Relaxed crystal structures

BaC2 (R-3m), relaxed in r2SCAN:
{"group": "R-3m", "cell": {"a": 5.199, "c": 7.421}, "sites": [["Ba", "3a", 0, 0, 0], ["C", "6c", 0, 0, 0.4153]]}

BaC2 (R-3m), relaxed in r2SCAN:
{"group": "R-3m", "cell": {"a": 8.189, "c": 8.868}, "sites": [["Ba", "9e", 0.5, 0, 0], ["C", "18h", 0.1, -0.1, 0.0014]]}

HeBa3C6 (R-3m), relaxed in r2SCAN:
{"group": "R-3m", "cell": {"a": 8.167, "c": 8.832}, "sites": [["Ba", "9e", 0.5, 0, 0], ["C", "18h", 0.1011, -0.1011, 0.0016], ["He", "3b", 0, 0, 0.5]]}

BaC2 (I-4m2), relaxed in r2SCAN:
{"group": "I-4m2", "cell": {"a": 5.471, "c": 5.399}, "sites": [["Ba", "2a", 0, 0, 0], ["C", "4f", 0, 0.5, 0.1337]]}

BaC2 (I4/mcm), relaxed in r2SCAN:
{"group": "I4/mcm", "cell": {"a": 5.706, "c": 7.349}, "sites": [["Ba", "4a", 0, 0, 0.25], ["C", "8h", 0.0775, 0.5775, 0]]}

BaC2 (Cmcm), relaxed in r2SCAN:
{"group": "Cmcm", "cell": {"a": 4.48, "b": 9.669, "c": 4.887}, "sites": [["Ba", "4c", 0, 0.1414, 0.25], ["C", "8f", 0, 0.4484, 0.1081]]}

BaC2 (Cmmm), relaxed in r2SCAN:
{"group": "Cmmm", "cell": {"a": 6.104, "b": 5.214, "c": 3.69}, "sites": [["Ba", "2a", 0, 0, 0], ["C", "4h", 0.3972, 0, 0.5]]}

BaC2 (Cmcm), relaxed in r2SCAN:
{"group": "Cmcm", "cell": {"a": 3.908, "b": 13.17, "c": 4.863}, "sites": [["Ba", "4c", 0, 0.1165, 0.25], ["C", "4c", 0, 0.3371, 0.25], ["C", "4c", 0, 0.4325, 0.25]]}
